Relaxed crystal structures

Co2Te2BrCl (Pmm2), relaxed in r2SCAN+rVV10:
{"group": "Pmm2", "cell": {"a": 3.558, "b": 5.152, "c": 7.286}, "sites": [["Co", "1a", 0, 0, 0], ["Co", "1d", 0.5, 0.5, 0.3099], ["Te", "1b", 0, 0.5, 0.0695], ["Te", "1c", 0.5, 0, 0.2407], ["Br", "1b", 0, 0.5, 0.5333], ["Cl", "1c", 0.5, 0, 0.7957]]}

Co4SbTe7 (P3m1), relaxed in r2SCAN+rVV10:
{"group": "P3m1", "cell": {"a": 7.485, "c": 5.496}, "sites": [["Co", "1a", 0, 0, 0], ["Co", "3d", 0.495, 0.505, -0.0005], ["Sb", "1c", "2/3", "1/3", 0.2303], ["Te", "3d", 0.1664, 0.8336, 0.2435], ["Te", "1b", "1/3", "2/3", 0.7446], ["Te", "3d", 0.8313, 0.1687, 0.7648]]}

CuCo3Te6 (P-31m), relaxed in r2SCAN+rVV10:
{"group": "P-31m", "cell": {"a": 6.696, "c": 5.432}, "sites": [["Co", "1a", 0, 0, 0], ["Co", "2c", "1/3", "2/3", 0], ["Cu", "1b", 0, 0, 0.5], ["Te", "6k", 0.3411, 0, 0.231]]}

CuCo2RhTe6 (P-31m), relaxed in r2SCAN+rVV10:
{"group": "P-31m", "cell": {"a": 6.765, "c": 5.421}, "sites": [["Rh", "1a", 0, 0, 0], ["Co", "2c", "1/3", "2/3", 0], ["Cu", "1b", 0, 0, 0.5], ["Te", "6k", 0.3499, 0, 0.2366]]}

CuCoTe2 (P3m1), relaxed in r2SCAN+rVV10:
{"group": "P3m1", "cell": {"a": 3.798, "c": 6.748}, "sites": [["Co", "1a", 0, 0, 0], ["Te", "1b", "1/3", "2/3", 0.2293], ["Te", "1c", "2/3", "1/3", 0.8109], ["Cu", "1c", "2/3", "1/3", 0.4426]]}

CuCoTe2 (P-3m1), relaxed in r2SCAN+rVV10:
{"group": "P-3m1", "cell": {"a": 4.058, "c": 5.333}, "sites": [["Co", "1a", 0, 0, 0], ["Te", "2d", "1/3", "2/3", 0.2306], ["Cu", "1b", 0, 0, 0.5]]}

CuCo4Rh2Te12 (C2/m), relaxed in r2SCAN+rVV10:
{"group": "I2/m", "cell": {"a": 6.676, "b": 11.586, "c": 10.937, "beta": 89.85}, "sites": [["Cu", "2a", 0, 0, 0], ["Rh", "4i", 0.0024, 0, 0.2451], ["Co", "8j", -0.0024, 0.3333, 0.2504], ["Te", "4i", 0.3427, 0, 0.3691], ["Te", "8j", 0.8286, 0.17, 0.3681], ["Te", "4i", 0.6475, 0, 0.1302], ["Te", "8j", 0.1765, 0.1777, 0.1292]]}

CuCo2PdTe6 (P-31m), relaxed in r2SCAN:
{"group": "P-31m", "cell": {"a": 6.831, "c": 5.44}, "sites": [["Pd", "1a", 0, 0, 0], ["Co", "2c", "1/3", "2/3", 0], ["Cu", "1b", 0, 0, 0.5], ["Te", "6k", 0.3548, 0, 0.2407]]}

CuCo2IrTe6 (P-31m), relaxed in r2SCAN:
{"group": "P-31m", "cell": {"a": 6.829, "c": 5.455}, "sites": [["Ir", "1a", 0, 0, 0], ["Co", "2c", "1/3", "2/3", 0], ["Cu", "1b", 0, 0, 0.5], ["Te", "6k", 0.3492, 0, 0.2325]]}

CuCo4Pd2Te12 (C2/m), relaxed in r2SCAN+rVV10:
{"group": "I2/m", "cell": {"a": 6.75, "b": 11.707, "c": 10.733, "beta": 89.85}, "sites": [["Cu", "2a", 0, 0, 0], ["Pd", "4i", 0.0028, 0, 0.25], ["Co", "8j", -0.003, 0.3333, 0.2496], ["Te", "4i", 0.3508, 0, 0.3737], ["Te", "8j", 0.8257, 0.1742, 0.3719], ["Te", "4i", 0.6456, 0, 0.1295], ["Te", "8j", 0.1793, 0.1786, 0.1274]]}

CuCo2PtTe6 (P-31m), relaxed in r2SCAN:
{"group": "P-31m", "cell": {"a": 6.841, "c": 5.471}, "sites": [["Pt", "1a", 0, 0, 0], ["Co", "2c", "1/3", "2/3", 0], ["Cu", "1b", 0, 0, 0.5], ["Te", "6k", 0.3528, 0, 0.2372]]}

CuCo4Pd2Te12 (C2), relaxed in r2SCAN+rVV10:
{"group": "I2", "cell": {"a": 6.797, "b": 11.771, "c": 10.747, "beta": 89.92}, "sites": [["Cu", "2a", 0, 0.3332, 0], ["Pd", "4c", -0.0038, 0, 0.2484], ["Co", "4c", 0.0035, 0.333, 0.2462], ["Co", "4c", -0.0031, 0.6662, 0.249], ["Te", "4c", 0.3404, 0.0055, 0.3704], ["Te", "4c", 0.8264, 0.1762, 0.3695], ["Te", "4c", 0.835, 0.8261, 0.3683], ["Te", "4c", 0.6485, -0.002, 0.1306], ["Te", "4c", 0.1804, 0.1677, 0.1294], ["Te", "4c", 0.1759, 0.8249, 0.1287]]}

CuCo4Pd2Te12 (Cm), relaxed in r2SCAN+rVV10:
{"group": "Im", "cell": {"a": 6.7, "b": 11.686, "c": 10.818, "beta": 89.64}, "sites": [["Pd", "2a", 0, 0, 0], ["Cu", "2a", -0.0003, 0, 0.2488], ["Pd", "2a", -0.0086, 0, 0.7341], ["Co", "4b", -0.0101, 0.3337, 0.2388], ["Co", "4b", 0.0011, 0.3332, 0.739], ["Te", "2a", 0.3465, 0, 0.3628], ["Te", "4b", 0.8224, 0.1748, 0.3617], ["Te", "2a", 0.6396, 0, 0.119], ["Te", "4b", 0.1777, 0.182, 0.1169], ["Te", "2a", 0.6387, 0, 0.6134], ["Te", "4b", 0.1692, 0.1747, 0.6156], ["Te", "2a", 0.3506, 0, 0.8601], ["Te", "4b", 0.8174, 0.1778, 0.8601]]}

CuCo4Pd2Te12 (P-31m), relaxed in r2SCAN+rVV10:
{"group": "P-31m", "cell": {"a": 6.757, "c": 10.712}, "sites": [["Cu", "1a", 0, 0, 0], ["Pd", "2e", 0, 0, 0.252], ["Co", "4h", "1/3", "2/3", 0.2517], ["Te", "6k", 0.6445, 0, 0.1298], ["Te", "6k", 0.3499, 0, 0.3744]]}
